Relaxed structures: V15Ru

In V15Ru, one V atom in 30 (site 4 of 4) was replaced by Cr or Fe. All runs used one cell of 32 atoms, in which the atoms and the lattice relaxed.

Cr substituting for V (site 4 of 4) in V15Ru (Pm-3m), 1 in 30, relaxed in r2SCAN:
{"group": "R3m", "cell": {"a": 8.343, "c": 20.948}, "sites": [["Cr", "3a", 0, 0, 0.8764], ["Ru", "3a", 0, 0, 0.2493], ["Ru", "3a", 0, 0, 0.7499], ["V", "3a", 0, 0, 0.1247], ["V", "3a", 0, 0, 0.3754], ["V", "3a", 0, 0, 0.5005], ["V", "3a", 0, 0, 0.624], ["V", "3a", 0, 0, 0.9995], ["V", "9b", 0.0009, 0.5005, 0.7505], ["V", "9b", 0.0015, 0.5007, 0.3746], ["V", "9b", 0.0019, 0.5009, 0.8748], ["V", "9b", 0.0071, 0.5035, 0.5008], ["V", "9b", 0.1672, 0.3343, 0.3328], ["V", "9b", 0.1674, 0.3349, 0.458], ["V", "9b", 0.1681, 0.3363, 0.959], ["V", "9b", 0.1699, 0.3397, 0.5828]]}

Cr substituting for V (site 4 of 4) in V15Ru (Pm-3m), 1 in 30, relaxed in PBEsol:
{"group": "R3m", "cell": {"a": 8.311, "c": 20.628}, "sites": [["Cr", "3a", 0, 0, 0.1237], ["Ru", "3a", 0, 0, 0.2499], ["Ru", "3a", 0, 0, 0.7505], ["V", "3a", 0, 0, 0.0007], ["V", "3a", 0, 0, 0.3757], ["V", "3a", 0, 0, 0.4996], ["V", "3a", 0, 0, 0.6247], ["V", "3a", 0, 0, 0.8753], ["V", "9b", 0.0005, 0.5003, 0.8751], ["V", "9b", 0.0009, 0.5005, 0.0003], ["V", "9b", 0.0013, 0.5007, 0.3746], ["V", "9b", 0.005, 0.5025, 0.7504], ["V", "9b", 0.1669, 0.3338, 0.9586], ["V", "9b", 0.167, 0.334, 0.4585], ["V", "9b", 0.167, 0.3341, 0.583], ["V", "9b", 0.1694, 0.3389, 0.8327]]}

Fe substituting for V (site 4 of 4) in V15Ru (Pm-3m), 1 in 30, relaxed in r2SCAN:
{"group": "R3m", "cell": {"a": 8.33, "c": 20.914}, "sites": [["Fe", "3a", 0, 0, 0.122], ["Ru", "3a", 0, 0, 0.2506], ["Ru", "3a", 0, 0, 0.7511], ["V", "3a", 0, 0, 0.0015], ["V", "3a", 0, 0, 0.3758], ["V", "3a", 0, 0, 0.4989], ["V", "3a", 0, 0, 0.6244], ["V", "3a", 0, 0, 0.8759], ["V", "9b", 0.0006, 0.5003, 0.0004], ["V", "9b", 0.0025, 0.5012, 0.875], ["V", "9b", 0.0035, 0.5017, 0.3747], ["V", "9b", 0.0056, 0.5028, 0.7504], ["V", "9b", 0.167, 0.3341, 0.5827], ["V", "9b", 0.1671, 0.3341, 0.959], ["V", "9b", 0.1675, 0.3351, 0.4586], ["V", "9b", 0.1712, 0.3423, 0.8325]]}

Fe substituting for V (site 4 of 4) in V15Ru (Pm-3m), 1 in 30, relaxed in PBEsol:
{"group": "R3m", "cell": {"a": 8.294, "c": 20.626}, "sites": [["Fe", "3a", 0, 0, 0.8779], ["Ru", "3a", 0, 0, 0.249], ["Ru", "3a", 0, 0, 0.7497], ["V", "3a", 0, 0, 0.1242], ["V", "3a", 0, 0, 0.3754], ["V", "3a", 0, 0, 0.5008], ["V", "3a", 0, 0, 0.6244], ["V", "3a", 0, 0, 0.9987], ["V", "9b", 0.0006, 0.5003, 0.8748], ["V", "9b", 0.0007, 0.5004, 0.7505], ["V", "9b", 0.0074, 0.5037, 0.5007], ["V", "9b", 0.1667, 0.3334, 0.7077], ["V", "9b", 0.1671, 0.3341, 0.333], ["V", "9b", 0.1675, 0.3349, 0.4585], ["V", "9b", 0.1675, 0.335, 0.9584], ["V", "9b", 0.1688, 0.3375, 0.583]]}
